Relaxed structures from a DFT study of a regular O atom near the interface of amorphous HfO2 on amorphous InGaZnO4

They can include metastable forms and reference structures, such as a clean host or a free molecule. Learned potentials proposed many of the starting structures, and made any amorphous part.

A reaction's end (Ga20HHf40In20O160Zn20, charge +1), relaxed in HSE06:
261
Lattice="11 0 0 0 11 0 0 0 26.3517" pbc="T T T"
O 7.847 1.06 0.07
O 6.018 8.416 0.118
In 1.701 9.324 0.241
O 4.337 5.731 0.438
O 5.168 0.089 0.47
Ga 0.835 4.348 0.732
O 3.404 8.283 0.672
In 9.497 2.166 0.894
O 10.35 5.604 0.871
Zn 5.208 2.025 1.013
O 0.187 7.97 1.125
O 7.631 9.778 1.528
Zn 6.958 7.498 1.587
O 7.161 5.428 1.695
In 4.821 9.562 1.807
O 0.725 10.298 1.846
In 1.859 1.04 1.907
In 9.683 9.559 1.856
O 0.769 2.859 2.003
O 1.817 5.384 1.982
Zn 7.247 0.591 2.06
O 3.628 2.137 2.2
Ga 8.976 5.509 2.223
In 3.611 6.605 2.208
O 8.771 7.451 2.288
O 6.606 2.418 2.357
Ga 0.632 6.779 2.472
O 9.243 0.875 2.641
O 9.222 3.667 2.636
O 5.333 7.746 2.77
O 3.19 10.432 2.812
Zn 2.906 3.769 2.867
Zn 6.175 4.204 2.899
O 1.967 7.827 3.128
O 4.477 4.866 3.434
O 5.835 10.841 3.381
O 10.444 5.929 3.627
Ga 1.619 9.616 3.559
Zn 4.213 0.918 3.701
Zn 8.136 2.437 3.822
In 0.088 3.856 3.793
O 10.291 9.292 3.912
O 1.229 0.582 4.088
O 7.663 5.981 4.509
In 9.099 7.602 4.488
In 10.192 0.376 4.561
O 1.979 3.996 4.574
In 5.787 7.174 4.714
Ga 6.841 10.368 4.812
O 3.677 6.808 4.919
O 6.762 3.253 5.01
O 7.276 8.637 4.968
O 8.176 0.655 5.21
O 10.217 2.602 5.172
O 3.737 1.669 5.401
O 2.04 9.394 5.431
In 3.646 4.8 5.495
Ga 7.256 4.793 5.851
In 2.023 0.589 6.08
Zn 5.433 2.134 6.056
Ga 2.998 7.979 6.106
O 5.985 0.077 6.292
O 5.639 5.595 6.257
O 9.934 7.481 6.424
O 10.956 10.744 6.451
O 4.745 8.464 6.668
Zn 0.402 8.785 6.656
Ga 10.662 2.983 6.915
Ga 7.75 0.952 7.057
O 0.104 4.707 7.319
O 8.336 4.849 7.345
O 1.835 7.359 7.371
Ga 4.884 10.132 7.419
O 3.329 4.391 7.504
Ga 9.787 6.013 7.467
O 1.021 1.871 7.618
Zn 5.574 6.96 7.647
O 6.491 2.215 7.685
O 3.148 10.685 7.697
O 9.218 2.138 7.765
Zn 1.781 5.51 7.994
O 8.477 10.584 8.052
In 10.423 0.345 8.399
O 7.167 7.275 8.652
O 0.651 9.509 8.733
In 7.807 3.429 8.886
O 5.765 10.373 8.976
O 4.5 6.379 9.125
Zn 2.078 2.169 9.173
Ga 4.238 4.46 9.178
O 10.212 6.53 9.226
In 7.546 9.184 9.198
Ga 2.423 9.949 9.252
Zn 5.514 1.305 9.447
O 3.969 2.624 9.569
Ga 10.864 8.203 9.764
O 6.122 4.455 9.931
O 2.422 5.29 10.018
O 3.652 8.868 10.089
O 2.219 0.396 10.315
O 7.179 1.934 10.267
O 10.188 0.783 10.389
Ga 3.189 7.042 10.372
In 6.303 6.573 10.48
O 9.338 8.939 10.464
O 9.023 3.869 10.621
Ga 9.627 5.605 10.736
O 1.345 7.772 10.8
O 1.393 2.666 10.967
O 6.556 8.764 11.059
Ga 4.938 9.743 11.237
O 5.061 0.584 11.303
In 8.383 0.682 11.293
O 8.15 6.346 11.516
Zn 0.725 0.556 11.563
In 3.451 1.82 11.609
Ga 1.727 4.349 11.562
Zn 6.857 3.361 11.658
O 4.504 6.675 11.713
O 0.047 5.199 11.839
O 3.475 3.914 12.177
In 8.519 8.37 12.35
In 9.951 3.21 12.498
Ga 0.933 8.149 12.551
Ga 4.468 5.267 12.836
O 0.719 9.927 12.832
O 8.024 2.124 12.862
O 8.384 10.454 12.912
O 4.434 9.421 12.975
O 6.173 4.497 13.095
O 10.879 1.497 13.177
O 10.344 7.446 13.174
O 2.841 1.108 13.469
O 1.947 6.924 13.511
O 1.125 3.921 13.58
Zn 7.753 5.773 13.656
O 7.347 7.602 13.798
Zn 10.247 10.659 13.824
O 9.382 4.614 13.95
Zn 5.904 8.729 13.972
Hf 0.221 5.732 14.111
H 1.56 9.556 14.235
Zn 3.719 10.561 14.312
Hf 1.45 2.12 14.495
Hf 7.548 0.955 14.593
O 4.242 5.569 14.662
O 2.023 9.161 15.014
O 5.767 2.193 15.076
O 6.504 10.376 15.22
Hf 5.659 4.229 15.298
Hf 2.992 7.205 15.293
O 9.168 10.994 15.366
O 4.704 8.213 15.476
O 7.282 5.217 15.644
O 0.831 0.417 15.711
O 8.475 2.392 15.755
O 1.621 5.72 15.793
O 10.175 6.051 15.848
O 2.824 2.724 15.896
O 0.102 2.889 15.902
Hf 9.129 4.323 16.18
O 4.127 10.836 16.193
Hf 10.082 1.265 16.631
Hf 4.517 1.675 16.676
Hf 5.706 9.281 16.857
Hf 1.112 9.737 16.898
O 7.385 8.154 17.041
O 5.185 3.958 17.166
O 2.268 7.867 17.16
O 10.66 8.267 17.178
Hf 0.529 6.437 17.427
Hf 1.697 3.419 17.507
O 10.803 4.388 17.649
O 8.244 4.751 17.928
O 10.407 10.636 17.877
O 5.004 7.521 17.958
O 5.835 1.481 18.118
Hf 6.745 6.31 18.146
Hf 8.939 8.846 18.2
O 9.28 2.041 18.334
O 2.299 10.337 18.299
O 3.394 2.399 18.382
O 0.958 1.964 18.57
O 2.014 5.227 18.552
O 7.886 10.505 18.616
O 5.083 9.945 18.73
Hf 3.499 8.54 19.069
Hf 5.207 3.303 19.221
Hf 9.743 3.845 19.313
O 10.511 6.189 19.325
O 8.046 7.283 19.279
O 5.737 5.329 19.547
Hf 9.583 0.491 19.696
Hf 2.503 0.891 19.721
O 1.592 7.856 19.73
Hf 6.245 0.288 19.863
O 9.911 9.045 20.009
O 6.806 2.586 20.239
O 4.51 1.336 20.428
Hf 1.3 5.844 20.381
O 8.533 4.836 20.511
O 0.462 0.248 20.618
O 2.909 9.994 20.647
O 0.359 4.083 20.694
O 4.19 7.645 20.716
O 9.626 2.28 20.798
O 4.137 3.894 20.829
Hf 9.205 6.702 20.95
O 8.057 0.219 21
Hf 0.715 9.195 21.098
O 2.218 2.074 21.391
O 5.948 9.95 21.535
Hf 4.584 5.768 21.634
Hf 7.522 3.61 21.809
O 0.091 7.054 21.774
Hf 0.328 2.299 21.895
O 7.896 7.846 21.919
O 2.47 5.96 21.995
O 6.441 5.273 22.244
Hf 4.083 2.382 22.348
Hf 4.115 9.264 22.295
Hf 7.861 9.798 22.445
O 2.024 8.715 22.627
O 10.059 9.587 22.595
O 3.971 0.266 22.865
O 6.118 2.495 22.92
O 8.862 5.567 22.855
O 5.03 7.414 23.127
O 4.088 4.336 23.232
O 8.675 2.896 23.321
O 0.556 0.858 23.459
O 0.363 3.437 23.542
Hf 1.48 6.987 23.474
Hf 7.192 6.735 23.58
O 8.478 0.107 24.05
O 7.213 8.765 24.145
O 3.226 2.155 24.32
Hf 9.639 4.437 24.398
Hf 10.369 10.443 24.405
O 3.921 9.296 24.521
O 6.086 0.327 24.572
Hf 7.258 2.016 24.612
O 0.035 6.048 24.593
O 2.902 6.368 24.717
Hf 4.089 0.269 24.885
O 5.847 5.848 24.895
O 0.578 8.646 24.908
Hf 1.164 2.085 25.011
Hf 3.95 4.372 25.196
O 8.462 6.35 25.247
Hf 4.537 7.439 25.329
O 8.195 3.613 25.659
O 5.518 3.085 25.754
Hf 7.237 10.038 25.799
O 10.767 0.821 25.936
O 10.702 3.34 25.947
Hf 10.115 7.292 25.88
O 9.274 9.258 25.911
O 2.21 3.714 26.014
O 2.344 0.395 26.119
Zn 6.789 4.826 26.259

A reaction's end (Ga20HHf40In20O160Zn20, charge +1), relaxed in HSE06:
261
Lattice="11 0 0 0 11 0 0 0 26.3517" pbc="T T T"
O 7.916 1.046 0.058
O 6.069 8.395 0.097
In 1.726 9.298 0.26
O 4.384 5.718 0.435
O 5.193 0.085 0.488
Ga 0.861 4.313 0.727
O 3.447 8.27 0.671
In 9.581 2.104 0.913
O 10.379 5.579 0.87
Zn 5.233 2.019 1.025
O 0.196 7.949 1.129
O 7.662 9.768 1.507
Zn 6.972 7.46 1.576
O 7.187 5.393 1.669
In 4.856 9.556 1.818
In 1.891 1.023 1.917
In 9.704 9.525 1.864
O 0.752 10.274 1.863
O 0.758 2.822 1.996
O 1.841 5.357 1.982
Zn 7.276 0.582 2.055
O 3.644 2.146 2.215
Ga 9 5.484 2.212
In 3.63 6.6 2.19
O 8.774 7.422 2.3
O 6.602 2.399 2.408
Ga 0.65 6.756 2.475
O 9.264 0.841 2.646
O 9.232 3.644 2.635
O 5.355 7.731 2.765
O 3.217 10.43 2.823
Zn 2.954 3.772 2.919
Zn 6.183 4.211 2.901
O 1.988 7.812 3.122
O 5.86 10.826 3.397
O 4.501 4.905 3.477
O 10.456 5.91 3.626
Ga 1.65 9.606 3.567
Zn 4.251 0.92 3.706
In 0.102 3.839 3.787
Zn 8.135 2.45 3.853
O 10.28 9.275 3.921
O 1.221 0.596 4.086
O 7.641 5.979 4.537
In 9.09 7.59 4.501
In 10.183 0.36 4.562
O 1.987 4.022 4.596
In 5.786 7.169 4.726
Ga 6.832 10.369 4.859
O 3.689 6.862 4.975
O 7.263 8.635 4.992
O 6.772 3.275 5.057
O 8.162 0.672 5.222
O 10.207 2.627 5.179
O 3.737 1.697 5.389
O 2.064 9.435 5.43
In 3.614 4.864 5.556
Ga 7.237 4.819 5.906
In 2.016 0.618 6.066
Zn 5.416 2.173 6.062
Ga 3.009 8.043 6.155
O 5.969 0.096 6.339
O 5.62 5.624 6.33
O 9.908 7.493 6.44
O 10.954 10.724 6.447
Zn 0.382 8.778 6.71
O 4.731 8.517 6.767
Ga 10.625 3.042 6.922
Ga 7.702 0.997 7.068
O 0.057 4.753 7.418
O 8.302 4.918 7.414
O 1.8 7.429 7.376
Ga 4.861 10.187 7.504
O 0.987 1.912 7.577
O 3.265 4.508 7.58
Ga 9.757 6.085 7.557
O 9.163 2.182 7.735
O 6.441 2.265 7.716
Zn 5.552 7.004 7.72
O 3.122 10.766 7.717
O 8.409 10.585 8.02
Zn 1.716 5.62 8.087
In 10.357 0.355 8.335
O 7.152 7.343 8.721
O 0.589 9.547 8.81
In 7.792 3.474 8.92
Zn 2.079 2.327 9.08
O 5.714 10.465 9.09
Ga 4.193 4.592 9.248
O 4.472 6.492 9.253
O 10.226 6.659 9.305
In 7.546 9.247 9.29
Ga 2.338 10.065 9.267
Zn 5.455 1.45 9.468
O 3.92 2.759 9.61
O 6.073 4.539 9.999
Ga 10.885 8.315 10.003
O 3.594 8.972 10.036
O 2.361 5.463 10.118
O 2.127 0.557 10.267
O 9.992 0.879 10.256
O 7.125 2.025 10.29
In 6.272 6.65 10.545
Ga 3.123 7.194 10.531
O 8.964 3.986 10.643
O 9.292 9.008 10.593
Ga 9.553 5.723 10.765
O 1.311 2.864 10.854
O 1.354 7.965 11.069
O 6.46 8.835 11.113
Ga 4.89 9.919 11.101
O 4.981 0.75 11.342
Zn 0.54 1.023 11.332
In 8.313 0.793 11.363
In 3.315 1.905 11.628
Ga 1.603 4.498 11.614
O 8.107 6.466 11.603
Zn 6.71 3.436 11.681
O 10.93 5.338 11.917
O 4.498 6.788 11.877
O 3.328 3.968 12.261
In 8.501 8.441 12.489
In 9.75 3.372 12.592
O 0.551 10.14 12.656
O 4.217 9.524 12.803
O 7.834 2.232 12.904
Ga 4.353 5.292 12.907
O 8.201 10.521 12.93
O 10.623 1.573 13.012
Ga 1.088 8.337 12.952
H 1.289 10.704 12.979
O 6.094 4.583 13.16
O 2.416 1.028 13.315
O 1.991 6.714 13.423
O 10.382 7.654 13.365
Zn 5.471 8.329 13.502
O 0.898 3.931 13.612
Zn 7.592 5.867 13.781
O 7.173 7.698 13.853
Zn 10.071 10.81 13.858
O 9.203 4.771 14.01
Hf 0.166 5.83 14.144
Zn 3.356 10.421 14.233
Hf 1.202 2.133 14.535
Hf 7.215 1.047 14.597
O 4.224 5.567 14.743
O 1.867 8.909 14.721
O 5.417 2.218 14.839
Hf 2.987 7.228 15.274
O 4.701 8.321 15.339
O 8.725 10.898 15.347
Hf 5.555 4.171 15.352
O 0.453 0.329 15.457
O 10.541 2.72 15.631
O 5.932 10.89 15.732
O 8.028 2.394 15.791
O 1.601 5.8 15.759
O 2.519 2.64 15.935
O 7.135 5.231 15.913
O 10.155 6.011 15.937
O 3.187 10.905 16.083
Hf 9.162 4.231 16.15
Hf 9.737 1.103 16.543
Hf 4.505 1.372 16.56
Hf 1.313 9.825 16.718
Hf 5.883 9.066 16.812
O 7.603 8.119 16.896
O 4.837 3.62 17.059
O 2.438 7.901 17.146
O 10.85 8.271 17.12
Hf 0.616 6.408 17.429
O 0.066 4.235 17.515
Hf 1.961 3.392 17.731
O 10.503 10.646 17.776
O 8.529 4.666 17.948
O 5.198 7.401 17.851
Hf 6.987 6.177 17.976
O 5.868 1.378 18.057
Hf 9.119 8.814 18.121
O 9.335 1.987 18.299
O 3.436 2.064 18.363
O 2.221 10.256 18.398
O 8 10.452 18.517
O 2.199 5.248 18.592
O 5.119 9.867 18.562
O 1.011 2.132 18.899
Hf 3.578 8.45 19.013
Hf 5.274 3.118 19.133
O 6.006 4.997 19.145
O 8.247 7.213 19.172
Hf 10.005 3.732 19.252
O 10.64 6.052 19.288
Hf 9.726 0.417 19.662
O 1.659 7.796 19.702
Hf 6.348 0.217 19.779
Hf 2.576 0.777 19.775
O 10.03 9.101 19.936
O 6.878 2.408 20.196
O 4.602 1.235 20.44
Hf 1.414 5.828 20.406
O 8.715 4.683 20.483
O 4.241 7.431 20.613
O 3.071 9.867 20.628
O 0.583 0.177 20.664
O 9.761 2.19 20.752
O 4.295 3.857 20.79
O 0.482 4.08 20.777
O 8.155 0.122 20.923
Hf 9.275 6.569 20.9
Hf 0.797 9.126 21.059
O 2.337 2.014 21.443
O 6.024 9.858 21.456
Hf 7.583 3.521 21.706
Hf 4.585 5.698 21.748
O 0.143 7.032 21.731
Hf 0.433 2.253 21.874
O 7.985 7.773 21.851
O 6.518 5.233 22.128
O 2.498 5.897 22.075
Hf 4.179 2.312 22.338
Hf 4.206 9.229 22.284
Hf 7.954 9.722 22.381
O 2.097 8.674 22.611
O 10.116 9.527 22.579
O 8.925 5.541 22.832
O 4.072 0.205 22.864
O 6.202 2.452 22.907
O 5.077 7.368 23.099
O 8.76 2.84 23.223
O 4.141 4.266 23.251
O 0.622 0.808 23.461
O 0.432 3.377 23.547
Hf 7.257 6.69 23.533
Hf 1.514 6.979 23.502
O 8.531 0.076 24.011
O 7.269 8.726 24.09
O 3.287 2.087 24.323
Hf 9.704 4.374 24.333
Hf 10.424 10.402 24.378
O 3.987 9.254 24.513
O 6.14 0.3 24.591
Hf 7.368 1.954 24.552
O 0.071 6.008 24.585
O 2.944 6.353 24.726
Hf 4.144 0.226 24.902
O 5.89 5.818 24.857
O 0.628 8.607 24.907
Hf 1.219 2.038 25.009
Hf 3.993 4.336 25.224
O 8.489 6.343 25.223
Hf 4.593 7.41 25.324
O 8.222 3.596 25.543
O 5.545 3.086 25.787
Hf 7.3 9.999 25.775
O 10.822 0.771 25.928
O 10.731 3.302 25.939
Hf 10.142 7.249 25.867
O 9.316 9.226 25.888
O 2.25 3.672 26.024
O 2.392 0.351 26.133
Zn 6.839 4.784 26.222

A reaction's end (Ga20HHf40In20O160Zn20, charge +1), relaxed in r2SCAN:
261
Lattice="11 0 0 0 11 0 0 0 26.3517" pbc="T T T"
O 7.908 1.042 0.07
O 6.065 8.386 0.113
In 1.736 9.293 0.275
O 5.201 0.092 0.499
O 4.397 5.705 0.458
Ga 0.842 4.344 0.737
O 3.454 8.255 0.698
In 9.547 2.154 0.93
O 10.337 5.576 0.879
Zn 5.232 2.037 1.037
O 0.208 7.943 1.142
O 7.608 9.779 1.547
Zn 6.966 7.476 1.6
O 7.171 5.413 1.688
In 4.851 9.565 1.847
In 1.869 1.042 1.921
In 9.683 9.568 1.867
O 0.738 10.286 1.857
O 0.732 2.844 1.999
O 1.823 5.374 1.998
Zn 7.261 0.602 2.068
O 3.644 2.152 2.209
Ga 8.979 5.505 2.242
In 3.631 6.598 2.233
O 8.778 7.455 2.287
O 6.633 2.427 2.368
Ga 0.65 6.779 2.51
O 9.262 0.827 2.633
O 9.209 3.656 2.663
O 5.361 7.744 2.792
O 3.196 10.437 2.839
Zn 2.926 3.77 2.903
Zn 6.178 4.216 2.921
O 1.984 7.835 3.15
O 5.83 10.871 3.404
O 4.482 4.881 3.459
O 10.438 5.935 3.647
Ga 1.601 9.625 3.58
Zn 4.209 0.933 3.726
In 0.089 3.858 3.802
Zn 8.111 2.463 3.869
O 10.321 9.298 3.928
O 1.22 0.631 4.081
O 7.643 6.011 4.517
In 9.095 7.624 4.499
In 10.171 0.406 4.563
O 1.977 4.009 4.593
In 5.777 7.224 4.768
O 3.663 6.837 4.945
Ga 6.817 10.409 4.854
O 6.716 3.306 5.01
O 7.282 8.684 4.997
O 8.135 0.73 5.207
O 10.183 2.639 5.189
O 3.71 1.746 5.39
O 2.019 9.437 5.446
In 3.642 4.819 5.539
Ga 7.231 4.832 5.873
In 1.99 0.657 6.085
Zn 5.384 2.197 6.073
Ga 2.973 8.017 6.125
O 5.945 0.12 6.334
O 5.618 5.631 6.313
O 9.911 7.542 6.442
O 10.922 10.801 6.442
O 4.725 8.512 6.699
Zn 0.371 8.842 6.668
Ga 10.634 3.06 6.928
Ga 7.699 1.028 7.067
O 0.077 4.779 7.36
O 8.317 4.907 7.356
O 1.803 7.429 7.398
Ga 9.751 6.085 7.5
Ga 4.828 10.184 7.468
O 0.99 1.943 7.622
O 3.281 4.472 7.556
O 9.171 2.204 7.746
O 6.435 2.302 7.687
Zn 5.525 7.004 7.699
O 3.092 10.748 7.701
Zn 1.742 5.598 8.046
O 8.411 10.632 8.033
In 10.364 0.422 8.386
O 7.151 7.322 8.655
O 0.55 9.583 8.702
In 7.799 3.499 8.903
O 5.68 10.456 9.057
Zn 2.027 2.226 9.196
Ga 4.195 4.524 9.229
O 4.488 6.439 9.219
In 7.492 9.246 9.228
Ga 2.32 9.985 9.24
O 10.149 6.632 9.253
Zn 5.475 1.442 9.459
O 3.911 2.697 9.601
Ga 10.755 8.322 9.787
O 6.087 4.488 9.973
O 3.614 8.905 9.966
O 2.393 5.386 10.072
O 7.186 1.973 10.232
O 2.172 0.449 10.299
O 10.15 0.911 10.36
In 6.29 6.604 10.505
Ga 3.139 7.137 10.454
O 9.238 9.063 10.522
O 9.005 3.969 10.61
O 1.28 7.898 10.747
Ga 9.6 5.699 10.774
O 1.357 2.748 10.985
O 6.435 8.787 11.072
Ga 4.87 9.908 11.063
O 5.058 0.731 11.327
In 8.377 0.717 11.315
Zn 0.672 0.619 11.561
Ga 1.694 4.431 11.591
O 8.124 6.444 11.56
In 3.382 1.866 11.67
Zn 6.797 3.373 11.652
O 0.015 5.256 11.876
O 4.501 6.755 11.858
O 3.425 3.977 12.24
In 9.894 3.275 12.499
Ga 0.808 8.236 12.508
In 8.407 8.465 12.454
O 4.139 9.492 12.717
O 0.45 9.983 12.664
O 7.951 2.21 12.847
Ga 4.449 5.276 12.931
O 8.038 10.52 12.926
O 10.748 1.516 13.127
O 6.189 4.54 13.106
O 10.224 7.513 13.217
O 1.852 6.957 13.327
Zn 5.38 8.24 13.347
O 2.611 1.067 13.42
O 1.058 3.957 13.675
Zn 7.744 5.841 13.669
O 7.079 7.611 13.794
Zn 10.252 10.685 13.938
O 9.321 4.698 13.952
Hf 0.307 5.837 14.101
Zn 3.303 10.316 14.221
H 1.874 8.084 14.438
Hf 7.321 0.972 14.503
Hf 1.32 2.109 14.534
O 5.514 2.131 14.75
O 4.4 5.498 14.79
O 2.13 8.777 15.1
O 4.743 8.527 15.226
Hf 5.778 4.068 15.271
O 8.863 10.852 15.303
O 0.58 0.304 15.552
O 8.119 2.373 15.721
O 10.669 2.693 15.696
O 7.311 5.205 15.82
O 1.812 5.955 15.772
O 6.087 10.888 15.768
O 10.277 6.014 15.874
O 2.63 2.642 15.973
Hf 3.603 7.077 15.961
Hf 9.28 4.206 16.066
O 3.284 10.887 16.135
Hf 9.808 1.091 16.544
Hf 4.569 1.375 16.514
Hf 5.965 9.101 16.747
Hf 1.378 9.846 16.813
O 7.66 8.129 16.894
O 5.057 3.546 16.998
O 10.908 8.29 17.151
O 5.179 7.077 17.282
Hf 0.665 6.412 17.379
O 0.114 4.284 17.505
O 2.531 7.92 17.486
Hf 1.992 3.416 17.727
O 10.534 10.653 17.846
O 8.598 4.654 17.881
Hf 7.097 6.096 17.867
O 5.831 1.272 18.099
Hf 9.159 8.817 18.156
O 9.364 2.005 18.293
O 3.479 2.164 18.413
O 2.271 10.368 18.483
O 8.027 10.459 18.545
O 2.239 5.271 18.61
O 5.235 9.635 18.586
O 1.025 2.183 18.928
Hf 5.333 3.122 19.122
O 6.055 5.012 19.075
O 8.244 7.198 19.144
Hf 10.033 3.765 19.237
Hf 3.476 8.623 19.221
O 10.667 6.102 19.278
Hf 9.706 0.464 19.68
Hf 6.357 0.183 19.813
Hf 2.582 0.894 19.824
O 1.617 7.895 19.892
O 9.996 9.07 20.006
O 6.919 2.408 20.188
O 8.704 4.713 20.431
Hf 1.419 5.881 20.414
O 4.618 1.24 20.478
O 4.259 7.415 20.596
O 0.543 0.227 20.704
O 3.089 9.972 20.737
O 9.724 2.251 20.77
O 4.35 3.872 20.782
O 0.474 4.124 20.794
Hf 9.276 6.591 20.887
O 8.149 0.134 20.96
Hf 0.703 9.188 21.2
O 2.33 2.078 21.503
O 6.011 9.86 21.503
Hf 7.646 3.525 21.708
Hf 4.592 5.702 21.749
O 0.109 7.021 21.805
Hf 0.407 2.306 21.907
O 7.986 7.781 21.864
O 6.526 5.234 22.12
O 2.503 5.91 22.09
Hf 4.206 2.342 22.361
Hf 4.199 9.269 22.392
Hf 7.94 9.724 22.418
O 10.109 9.528 22.633
O 2.103 8.691 22.678
O 8.914 5.502 22.816
O 4.074 0.243 22.915
O 6.23 2.472 22.903
O 5.071 7.381 23.125
O 8.796 2.83 23.256
O 4.149 4.284 23.259
O 0.606 0.829 23.483
Hf 7.253 6.68 23.536
Hf 1.507 6.97 23.522
O 0.453 3.423 23.569
O 8.53 0.087 24.03
O 7.261 8.726 24.116
O 3.3 2.136 24.358
Hf 9.693 4.403 24.366
Hf 10.412 10.432 24.442
O 6.141 0.31 24.593
Hf 7.374 1.962 24.568
O 0.072 6.013 24.633
O 3.995 9.283 24.571
O 2.94 6.345 24.752
O 5.893 5.807 24.867
O 0.602 8.621 24.93
Hf 4.145 0.271 24.952
Hf 1.215 2.061 25.029
Hf 3.987 4.327 25.238
O 8.491 6.334 25.208
Hf 4.595 7.396 25.351
O 8.219 3.601 25.587
O 5.554 3.073 25.782
Hf 7.269 10.008 25.803
O 10.73 3.317 25.942
Hf 10.128 7.262 25.899
O 9.293 9.248 25.936
O 10.814 0.794 25.961
O 2.384 0.375 26.146
O 2.246 3.689 26.057
Zn 6.816 4.782 26.255
